Relaxed crystal structures

Ti3BO (Cmcm), relaxed in r2SCAN:
{"group": "Cmcm", "cell": {"a": 3.086, "b": 9.884, "c": 7.517}, "sites": [["Ti", "8f", 0, 0.1408, 0.0644], ["Ti", "4c", 0, 0.4241, 0.25], ["B", "4c", 0, 0.7594, 0.25], ["O", "4b", 0, 0.5, 0]]}

V3BO (Cmcm), relaxed in r2SCAN:
{"group": "Cmcm", "cell": {"a": 2.963, "b": 9.389, "c": 7.115}, "sites": [["V", "8f", 0, 0.15, 0.0585], ["V", "4c", 0, 0.421, 0.25], ["B", "4c", 0, 0.758, 0.25], ["O", "4b", 0, 0.5, 0]]}

NiBe3O (P-4m2), relaxed in r2SCAN:
{"group": "P-4m2", "cell": {"a": 2.596, "c": 12.003}, "sites": [["Be", "1a", 0, 0, 0], ["O", "2g", 0, 0.5, 0.0812], ["Be", "2f", 0.5, 0.5, 0.1673], ["Ni", "2e", 0, 0, 0.2965], ["Be", "2f", 0.5, 0.5, 0.394], ["Be", "1d", 0, 0, 0.5]]}

NiBe2 (I4/mmm), relaxed in r2SCAN:
{"group": "I4/mmm", "cell": {"a": 2.593, "c": 7.561}, "sites": [["Ni", "2a", 0, 0, 0], ["Be", "4e", 0, 0, 0.3313]]}

NiBe3O (P-4m2), relaxed in r2SCAN:
{"group": "P-4m2", "cell": {"a": 2.665, "c": 11.535}, "sites": [["Be", "1a", 0, 0, 0], ["O", "2g", 0, 0.5, 0.0826], ["Be", "2f", 0.5, 0.5, 0.1696], ["Be", "2e", 0, 0, 0.2971], ["Ni", "2f", 0.5, 0.5, 0.3873], ["Be", "1d", 0, 0, 0.5]]}

CoBe3O (P-4m2), relaxed in r2SCAN:
{"group": "P-4m2", "cell": {"a": 2.518, "c": 13.055}, "sites": [["Be", "1a", 0, 0, 0], ["O", "2g", 0, 0.5, 0.0763], ["Be", "2f", 0.5, 0.5, 0.1562], ["Co", "2e", 0, 0, 0.2899], ["Be", "2f", 0.5, 0.5, 0.4055], ["Be", "1d", 0, 0, 0.5]]}

CoBe3O (P-4m2), no spin, relaxed in r2SCAN:
{"group": "P-4m2", "cell": {"a": 2.627, "c": 11.588}, "sites": [["Be", "1a", 0, 0, 0], ["O", "2g", 0, 0.5, 0.0834], ["Be", "2f", 0.5, 0.5, 0.172], ["Co", "2e", 0, 0, 0.2988], ["Be", "2f", 0.5, 0.5, 0.3897], ["Be", "1d", 0, 0, 0.5]]}

V3BO (Cmcm), relaxed in PBEsol:
{"group": "Cmcm", "cell": {"a": 2.95, "b": 9.301, "c": 7.082}, "sites": [["V", "8f", 0, 0.1479, 0.0593], ["V", "4c", 0, 0.4208, 0.25], ["B", "4c", 0, 0.7571, 0.25], ["O", "4b", 0, 0.5, 0]]}

V3BO (Cmcm), relaxed in r2SCAN:
{"group": "Cmcm", "cell": {"a": 2.974, "b": 22.845, "c": 2.943}, "sites": [["V", "4c", 0, 0.054, 0.25], ["V", "4c", 0, 0.3786, 0.25], ["V", "4c", 0, 0.1941, 0.25], ["B", "4c", 0, 0.4788, 0.25], ["O", "4c", 0, 0.2897, 0.25]]}

NiBe3O (P-4m2), relaxed in r2SCAN:
{"group": "P-4m2", "cell": {"a": 2.629, "c": 91.184}, "sites": [["Be", "1a", 0, 0, 0], ["O", "2g", 0, 0.5, 0.0106], ["Be", "2f", 0.5, 0.5, 0.0212], ["O", "2g", 0, 0.5, 0.9682], ["Be", "2e", 0, 0, 0.0423], ["O", "2g", 0, 0.5, 0.0529], ["Be", "2f", 0.5, 0.5, 0.0635], ["O", "2g", 0, 0.5, 0.9259], ["Be", "2e", 0, 0, 0.0847], ["O", "2g", 0, 0.5, 0.0953], ["Be", "2f", 0.5, 0.5, 0.1059], ["O", "2g", 0, 0.5, 0.8836], ["Be", "2e", 0, 0, 0.127], ["O", "2g", 0, 0.5, 0.1376], ["Be", "2f", 0.5, 0.5, 0.1482], ["O", "2g", 0, 0.5, 0.8412], ["Be", "2e", 0, 0, 0.17], ["Ni", "2f", 0.5, 0.5, 0.1874], ["Be", "2e", 0, 0, 0.2005], ["Be", "2f", 0.5, 0.5, 0.2141], ["Ni", "2e", 0, 0, 0.228], ["Be", "2f", 0.5, 0.5, 0.2418], ["Be", "2e", 0, 0, 0.2552], ["Ni", "2f", 0.5, 0.5, 0.269], ["Be", "2e", 0, 0, 0.2827], ["Be", "2f", 0.5, 0.5, 0.2962], ["Ni", "2e", 0, 0, 0.3099], ["Be", "2f", 0.5, 0.5, 0.3236], ["Be", "2e", 0, 0, 0.3371], ["Ni", "2f", 0.5, 0.5, 0.3508], ["Be", "2e", 0, 0, 0.3646], ["Be", "2f", 0.5, 0.5, 0.378], ["Ni", "2e", 0, 0, 0.3917], ["Be", "2f", 0.5, 0.5, 0.4055], ["Be", "2e", 0, 0, 0.4189], ["Ni", "2f", 0.5, 0.5, 0.4326], ["Be", "2e", 0, 0, 0.4461], ["Be", "2f", 0.5, 0.5, 0.4595], ["Ni", "2e", 0, 0, 0.4731], ["Be", "2f", 0.5, 0.5, 0.4864], ["Be", "1d", 0, 0, 0.5]]}

NiBe2 (P4/mmm), relaxed in r2SCAN:
{"group": "P4/mmm", "cell": {"a": 2.565, "c": 7.699}, "sites": [["Be", "1a", 0, 0, 0], ["Ni", "2h", 0.5, 0.5, 0.1705], ["Be", "2g", 0, 0, 0.3395], ["Be", "1d", 0.5, 0.5, 0.5]]}

NiBe3O (P-4m2), relaxed in PBEsol:
{"group": "P-4m2", "cell": {"a": 2.63, "c": 90.681}, "sites": [["Be", "1a", 0, 0, 0], ["O", "2g", 0, 0.5, 0.0107], ["Be", "2f", 0.5, 0.5, 0.0213], ["O", "2g", 0, 0.5, 0.968], ["Be", "2e", 0, 0, 0.0426], ["O", "2g", 0, 0.5, 0.0533], ["Be", "2f", 0.5, 0.5, 0.064], ["O", "2g", 0, 0.5, 0.9254], ["Be", "2e", 0, 0, 0.0853], ["O", "2g", 0, 0.5, 0.096], ["Be", "2f", 0.5, 0.5, 0.1066], ["O", "2g", 0, 0.5, 0.8827], ["Be", "2e", 0, 0, 0.1279], ["O", "2g", 0, 0.5, 0.1386], ["Be", "2f", 0.5, 0.5, 0.1493], ["O", "2g", 0, 0.5, 0.8401], ["Be", "2e", 0, 0, 0.1713], ["Ni", "2f", 0.5, 0.5, 0.1884], ["Be", "2e", 0, 0, 0.2015], ["Be", "2f", 0.5, 0.5, 0.2151], ["Ni", "2e", 0, 0, 0.2289], ["Be", "2f", 0.5, 0.5, 0.2425], ["Be", "2e", 0, 0, 0.256], ["Ni", "2f", 0.5, 0.5, 0.2697], ["Be", "2e", 0, 0, 0.2833], ["Be", "2f", 0.5, 0.5, 0.2968], ["Ni", "2e", 0, 0, 0.3105], ["Be", "2f", 0.5, 0.5, 0.3241], ["Be", "2e", 0, 0, 0.3376], ["Ni", "2f", 0.5, 0.5, 0.3513], ["Be", "2e", 0, 0, 0.3649], ["Be", "2f", 0.5, 0.5, 0.3783], ["Ni", "2e", 0, 0, 0.392], ["Be", "2f", 0.5, 0.5, 0.4056], ["Be", "2e", 0, 0, 0.4191], ["Ni", "2f", 0.5, 0.5, 0.4328], ["Be", "2e", 0, 0, 0.4462], ["Be", "2f", 0.5, 0.5, 0.4597], ["Ni", "2e", 0, 0, 0.4732], ["Be", "2f", 0.5, 0.5, 0.4865], ["Be", "1d", 0, 0, 0.5]]}

V3BO (Cmcm), relaxed in r2SCAN:
{"group": "Cmcm", "cell": {"a": 3.062, "b": 22.342, "c": 2.973}, "sites": [["V", "4c", 0, 0.0503, 0.25], ["V", "4c", 0, 0.3648, 0.25], ["V", "4c", 0, 0.2241, 0.25], ["B", "4c", 0, 0.4772, 0.25], ["O", "4c", 0, 0.1373, 0.25]]}

Ti3BO (Cmcm), relaxed in r2SCAN:
{"group": "Cmcm", "cell": {"a": 3.139, "b": 24.277, "c": 3.034}, "sites": [["Ti", "4c", 0, 0.0521, 0.25], ["Ti", "4c", 0, 0.3764, 0.25], ["Ti", "4c", 0, 0.1983, 0.25], ["B", "4c", 0, 0.4803, 0.25], ["O", "4c", 0, 0.2884, 0.25]]}

Ti3BO (Pnma), relaxed in r2SCAN:
{"group": "Pnma", "cell": {"a": 5.839, "b": 7.568, "c": 5.203}, "sites": [["Ti", "4c", 0.0338, 0.25, 0.8519], ["Ti", "8d", 0.1788, 0.063, 0.3371], ["B", "4c", 0.8806, 0.25, 0.4548], ["O", "4a", 0, 0, 0]]}

Ti3BO (Pnma), relaxed in PBEsol:
{"group": "Pnma", "cell": {"a": 5.797, "b": 7.519, "c": 5.163}, "sites": [["Ti", "4c", 0.0328, 0.25, 0.8531], ["Ti", "8d", 0.1791, 0.0613, 0.337], ["B", "4c", 0.8806, 0.25, 0.4537], ["O", "4a", 0, 0, 0]]}
